Relaxed structures from a DFT study of the etch step (*Si)SiF3 → *SiF + SiF2(g) (SiF2 leaving; once the site has reacted with 2 F2) on Si(100)-(2×1), with one F on each dimer atom

They can include metastable forms and reference structures, such as a clean host or a free molecule. Learned potentials proposed many of the starting structures, and made any amorphous part.

A slab (F10H16Si55), relaxed in r2SCAN+rVV10 with the first 32 atoms held:
81
Lattice="10.8715 0 0 0 10.8715 0 0 0 25" pbc="T T F"
H 0.81 0.81 6
H 6.24 0.8 6
H 1.91 1.91 6
H 7.35 1.91 6
H 3.52 3.52 6
H 8.96 3.52 6
H 4.63 4.63 6
H 10.07 4.63 6
H 0.8 6.24 6
H 6.24 6.24 6
H 1.91 7.35 6
H 7.35 7.35 6
H 3.52 8.96 6
H 8.96 8.96 6
H 4.63 10.07 6
H 10.07 10.07 6
Si 0 0 6.93
Si 5.44 0 6.93
Si 2.72 2.72 6.93
Si 8.15 2.72 6.93
Si 0 5.44 6.93
Si 5.44 5.44 6.93
Si 2.72 8.15 6.93
Si 8.15 8.15 6.93
Si 4.08 1.36 8.29
Si 9.51 1.36 8.29
Si 1.36 4.08 8.29
Si 6.79 4.08 8.29
Si 4.08 6.79 8.29
Si 9.51 6.79 8.29
Si 1.36 9.51 8.29
Si 6.79 9.51 8.29
Si 8.13 0.019 9.647
Si 10.87 2.725 9.647
Si 8.171 5.413 9.623
Si 2.701 5.451 9.647
Si 0.024 8.123 9.644
Si 5.414 8.169 9.64
Si 2.725 0.009 9.672
Si 5.444 2.7 9.652
Si 6.825 6.809 10.911
Si 9.529 9.518 10.921
Si 1.39 1.427 11.019
Si 9.486 4.046 11.02
Si 4.076 4.086 10.952
Si 6.775 1.352 11.072
Si 1.353 6.768 11.074
Si 4.065 9.496 11.059
Si 5.487 5.431 12.222
Si 8.16 8.172 12.251
Si 0.017 10.864 12.26
Si 8.154 2.706 12.445
Si 2.731 2.846 12.41
Si 10.804 5.404 12.407
Si 2.722 8.124 12.462
Si 5.4 10.861 12.451
Si 9.499 1.217 13.705
Si 6.77 4.144 13.718
Si 4.262 6.784 13.669
Si 9.445 6.836 13.696
Si 1.304 9.533 13.721
Si 6.844 9.466 13.712
Si 3.992 1.386 13.755
Si 1.142 3.966 13.821
F 3.578 5.695 14.633
Si 7.672 5.945 14.945
Si 5.993 7.686 14.947
Si 10.369 8.614 14.909
Si 8.644 10.304 14.935
Si 2.185 0.447 14.957
Si 0.385 2.06 14.953
Si 5.448 2.707 15.029
F 1.428 4.879 15.113
F 6.486 1.72 15.739
F 4.677 3.476 16.181
F 8.082 5.537 16.436
F 5.565 8.08 16.438
F 10.754 8.225 16.412
F 2.59 0.058 16.455
F 0.001 2.457 16.455
F 8.332 10.638 16.465

A slab (F10H16Si55), relaxed in r2SCAN+rVV10 with the first 32 atoms held:
81
Lattice="10.8715 0 0 0 10.8715 0 0 0 25" pbc="T T F"
H 0.81 0.81 6
H 6.24 0.8 6
H 1.91 1.91 6
H 7.35 1.91 6
H 3.52 3.52 6
H 8.96 3.52 6
H 4.63 4.63 6
H 10.07 4.63 6
H 0.8 6.24 6
H 6.24 6.24 6
H 1.91 7.35 6
H 7.35 7.35 6
H 3.52 8.96 6
H 8.96 8.96 6
H 4.63 10.07 6
H 10.07 10.07 6
Si 0 0 6.93
Si 5.44 0 6.93
Si 2.72 2.72 6.93
Si 8.15 2.72 6.93
Si 0 5.44 6.93
Si 5.44 5.44 6.93
Si 2.72 8.15 6.93
Si 8.15 8.15 6.93
Si 4.08 1.36 8.29
Si 9.51 1.36 8.29
Si 1.36 4.08 8.29
Si 6.79 4.08 8.29
Si 4.08 6.79 8.29
Si 9.51 6.79 8.29
Si 1.36 9.51 8.29
Si 6.79 9.51 8.29
Si 8.131 0.02 9.647
Si 10.855 2.738 9.637
Si 2.703 5.452 9.647
Si 0.027 8.126 9.644
Si 2.74 10.853 9.619
Si 5.453 2.71 9.653
Si 8.143 5.427 9.676
Si 5.427 8.153 9.65
Si 1.344 1.326 10.906
Si 9.505 9.494 10.921
Si 4.065 4.077 10.953
Si 6.726 6.763 11.022
Si 4.106 9.54 11.019
Si 6.802 1.379 11.072
Si 9.53 4.086 11.06
Si 1.386 6.801 11.073
Si 2.719 2.662 12.219
Si 10.853 10.865 12.249
Si 8.16 8.136 12.261
Si 5.447 0 12.444
Si 5.305 5.422 12.411
Si 2.749 8.222 12.407
Si 8.165 2.752 12.454
Si 0.03 5.431 12.461
Si 9.562 1.31 13.712
Si 4.006 1.381 13.716
Si 1.371 3.892 13.668
Si 9.492 6.848 13.722
Si 6.936 9.526 13.705
Si 1.316 9.58 13.695
Si 6.765 4.16 13.756
Si 4.186 7.013 13.822
F 2.471 4.578 14.62
Si 2.206 0.48 14.947
Si 10.41 8.654 14.908
Si 8.722 10.381 14.934
Si 0.469 2.164 14.951
Si 5.443 2.702 15.028
Si 7.707 5.967 14.957
Si 6.093 7.768 14.954
F 3.273 6.735 15.115
F 6.428 1.663 15.74
F 4.673 3.473 16.179
F 2.615 0.07 16.437
F 0.072 2.589 16.441
F 10.801 8.271 16.411
F 8.096 5.563 16.455
F 5.697 8.153 16.455
F 8.39 10.692 16.465
